Relaxed structures from a DFT study of chain-C6 adsorbed on Si-terminated tetragonal MoSi2(112)

They can include metastable forms and reference structures, such as a clean host or a free molecule. Learned potentials proposed many of the starting structures, and made any amorphous part.

A slab (C6Mo24Si60), relaxed in rev-vdW-DF2 with the first 48 atoms held:
90
Lattice="12.8556 0 0 -3.222 9.6417 0 0 0 22.5" pbc="T T F"
Si 3.178 3.18 6
Si 9.606 3.18 6
Si -0.039 6.394 6
Si 6.389 6.394 6
Si 3.172 9.608 6
Si 9.6 9.608 6
Si 5.609 2.397 6.673
Si 12.036 2.397 6.673
Si 2.392 5.611 6.673
Si 8.82 5.611 6.673
Si -0.825 8.825 6.673
Si 5.603 8.825 6.673
Mo 1.581 1.583 7.321
Mo 8.009 1.583 7.321
Mo 4.793 4.797 7.321
Mo 11.22 4.797 7.321
Mo 1.576 8.011 7.321
Mo 8.004 8.011 7.321
Si 3.982 0.769 7.968
Si 10.41 0.769 7.968
Si 0.765 3.983 7.968
Si 7.193 3.983 7.968
Si 3.977 7.197 7.968
Si 10.404 7.197 7.968
Si 3.196 3.199 8.641
Si 9.624 3.199 8.641
Si -0.02 6.413 8.641
Si 6.407 6.413 8.641
Si 3.191 9.627 8.641
Si 9.619 9.627 8.641
Mo 5.597 2.385 9.289
Mo 12.024 2.385 9.289
Mo 2.38 5.599 9.289
Mo 8.808 5.599 9.289
Mo -0.836 8.813 9.289
Mo 5.591 8.813 9.289
Si 1.57 1.571 9.937
Si 7.997 1.571 9.937
Si 4.781 4.785 9.937
Si 11.209 4.785 9.937
Si 1.564 7.999 9.937
Si 7.992 7.999 9.937
Si 4 0.787 10.609
Si 10.428 0.787 10.609
Si 0.784 4.001 10.609
Si 7.212 4.001 10.609
Si 3.995 7.215 10.609
Si 10.423 7.215 10.609
Mo 3.203 3.193 11.259
Mo 9.634 3.202 11.315
Mo -0.041 6.39 11.312
Mo 6.392 6.402 11.262
Mo 3.191 9.617 11.269
Mo 9.603 9.62 11.28
Si 5.59 8.809 11.836
Si 5.585 2.423 11.857
Si 12.047 2.351 11.906
Si 2.346 5.616 11.921
Si 8.826 5.598 11.873
Si -0.821 8.814 11.885
Si 1.647 1.586 12.468
Si 7.955 1.532 12.623
Si 4.824 4.809 12.56
Si 7.952 8.004 12.575
Si 11.171 4.849 12.721
Si 1.56 7.954 12.835
Mo 4.051 0.813 13.127
Mo 10.429 0.796 13.228
Mo 0.819 3.937 13.168
Mo 7.196 4.034 13.184
Mo 4.013 7.217 13.191
Mo 10.391 7.279 13.151
Si 9.376 3.044 13.859
Si 6.312 6.379 13.883
Si 3.155 9.572 13.888
Si -0.148 6.765 14.049
Si 3.23 2.969 14.147
Si 9.328 9.32 14.122
Si 5.788 2.283 14.337
Si 8.62 6.041 14.343
Si 5.589 8.896 14.314
C -1.02 4.187 14.432
Si -0.898 9.2 14.418
Si 2.884 5.346 14.459
Si 11.856 2.358 14.574
C 0.027 5.071 14.912
C 0.934 0.587 15.149
C 1.629 3.083 15.178
C 1.33 4.524 15.248
C 0.704 1.965 15.25

A slab (C6Mo24Si60), relaxed in rev-vdW-DF2 with the first 48 atoms held:
90
Lattice="12.8556 0 0 -3.222 9.6417 0 0 0 22.5" pbc="T T F"
Si 3.178 3.18 6
Si 9.606 3.18 6
Si -0.039 6.394 6
Si 6.389 6.394 6
Si 3.172 9.608 6
Si 9.6 9.608 6
Si 5.609 2.397 6.673
Si 12.036 2.397 6.673
Si 2.392 5.611 6.673
Si 8.82 5.611 6.673
Si -0.825 8.825 6.673
Si 5.603 8.825 6.673
Mo 1.581 1.583 7.321
Mo 8.009 1.583 7.321
Mo 4.793 4.797 7.321
Mo 11.22 4.797 7.321
Mo 1.576 8.011 7.321
Mo 8.004 8.011 7.321
Si 3.982 0.769 7.968
Si 10.41 0.769 7.968
Si 0.765 3.983 7.968
Si 7.193 3.983 7.968
Si 3.977 7.197 7.968
Si 10.404 7.197 7.968
Si 3.196 3.199 8.641
Si 9.624 3.199 8.641
Si -0.02 6.413 8.641
Si 6.407 6.413 8.641
Si 3.191 9.627 8.641
Si 9.619 9.627 8.641
Mo 5.597 2.385 9.289
Mo 12.024 2.385 9.289
Mo 2.38 5.599 9.289
Mo 8.808 5.599 9.289
Mo -0.836 8.813 9.289
Mo 5.591 8.813 9.289
Si 1.57 1.571 9.937
Si 7.997 1.571 9.937
Si 4.781 4.785 9.937
Si 11.209 4.785 9.937
Si 1.564 7.999 9.937
Si 7.992 7.999 9.937
Si 4 0.787 10.609
Si 10.428 0.787 10.609
Si 0.784 4.001 10.609
Si 7.212 4.001 10.609
Si 3.995 7.215 10.609
Si 10.423 7.215 10.609
Mo 3.188 3.188 11.235
Mo 9.612 3.195 11.297
Mo -0.038 6.399 11.325
Mo 6.394 6.41 11.286
Mo 3.215 9.608 11.271
Mo 9.619 9.637 11.307
Si -0.781 2.371 11.888
Si 5.572 2.416 11.937
Si 8.813 5.6 11.887
Si -0.849 8.818 11.886
Si 5.611 8.818 11.858
Si 2.412 5.576 11.961
Si 1.658 1.607 12.494
Si 8.018 1.565 12.608
Si 4.785 4.807 12.582
Si 11.174 4.83 12.613
Si 1.572 7.978 12.691
Si 7.982 8.052 12.677
Mo 4.071 0.734 13.046
Mo 0.885 3.978 13.139
Mo 10.484 0.836 13.219
Mo 7.157 4.017 13.22
Mo 3.972 7.244 13.199
Mo 10.415 7.282 13.2
Si 9.35 3.171 13.912
Si 6.242 6.374 13.9
Si 3.201 9.57 13.876
Si 0.028 0.081 13.987
Si -0.268 6.359 14.009
Si 11.594 3.001 14.319
Si 8.575 6.03 14.335
Si 5.639 8.936 14.323
Si -0.408 8.655 14.422
Si 5.711 2.114 14.533
C 1.412 1.366 14.725
Si 2.487 5.667 14.667
C 2.805 0.862 14.924
Si 2.996 3.483 14.927
C 3.882 1.861 14.972
C 0.645 5.141 15.04
C 1.319 2.78 15.138
C 0.227 3.719 15.212
